Monoclinic Ba2Fe2Rh2SbAs3 from first principles

Ba2Fe2Rh2SbAs3 was built from BaFeRhAs2 (I-4m2; itself a constructed crystal) by replacing 25% of the As by Sb in an ordered pattern.

r2SCAN: meta-GGA DFT (our DFT code), gave the structure
HSE06: hybrid DFT (our DFT code), relaxed for itself
PBEsol: plane-wave DFT (our DFT code), relaxed for itself
PET-OMat-S: machine-learned potential, relaxed for itself

Computing times, on virtual CPUs of a shared AMD EPYC server
Method | k-points | One run
r2SCAN (our DFT code) | 5×6×6 | 3.7 min on 1 CPU
PBEsol (our DFT code) | 5×6×6 | 2.6 min on 1 CPU
MS1 (VASP) | 5×6×6 | not given
r2SCAN+rVV10 (our DFT code) | 5×6×6 | 2.2 min on 1 CPU
HSE06 (our DFT code) | 5×6×6 | 1.9 min on 8 CPUs
PET-OMat-S | n/a | under 1 s on 1 CPU
PBEsol+DMFT (w2dynamics) | 6×6×6 | not given
One run is the wall time to compute the 10-atom cell from scratch, at fixed geometry with those k-points, plus any analysis of its bands, orbitals and charges, which differs between methods. DMFT's k-points and times are for primitive cells, which can have fewer atoms, and one run covers its bands and all the iterations of its loop.

The properties listed below are for a state with no moment on Fe. HSE06 tends to make a metal's bands too wide and its moments too large, so a GGA is often nearer to measurement. The density of states is a broadened average over interpolated bands, and can be 20% or more from the value at the Fermi level itself.

The crystal is monoclinic, C2 (No. 5), with a = 5.753 Å, b = 13.024 Å, c = 5.758 Å, β = 90.4°. Its sites are Fe 4c (0.243, 0.2544, 0.257); Sb 2a (0, 0.6437, 0); As 2b (0, 0.1537, 1/2), 2b (0, 0.8496, 1/2), 2a (0, 0.3478, 0); Rh 4c (0.245, 0.2552, 0.744); Ba 2a (0, 0.9921, 0), 2b (0, 0.4939, 1/2).

At 0 K, r2SCAN finds no imaginary vibration at the zone centre.

Property | Method and value
Formation energy (eV/atom) | r2SCAN gives −0.611, HSE06 gives −0.465, PBEsol gives −0.642, PET-OMat-S gives −0.614
Volume per atom (Å³) | r2SCAN gives 21.57, HSE06 gives 21.22, PBEsol gives 20.80, PET-OMat-S gives 22.12
Bulk modulus (GPa) | PBEsol gives 79, PET-OMat-S gives 60
Density of states within 0.4 eV of E_F (states/eV per atom) | r2SCAN gives 0.54, HSE06 gives 0.33, PBEsol gives 0.63
Shear modulus (GPa) | PBEsol gives 41, PET-OMat-S gives 32
Debye temperature from elasticity (K) | PBEsol gives 282, PET-OMat-S gives 250

It has no band gap in r2SCAN. It has none in HSE06 either. Dynamical mean-field theory (PBEsol+DMFT in w2dynamics; U = 6.6 eV and J = 0.82 eV on Fe d; U = 4.5 eV and J = 0.67 eV on Rh d; a static U of 2 eV on As p and 2 eV on Sb p) describes the paramagnet at 600 K. Such results depend on U and J, and some true Mott insulators stay metals. The paramagnet is a Fermi liquid. It has a mass enhancement of 1.4 and no large unscreened d moment.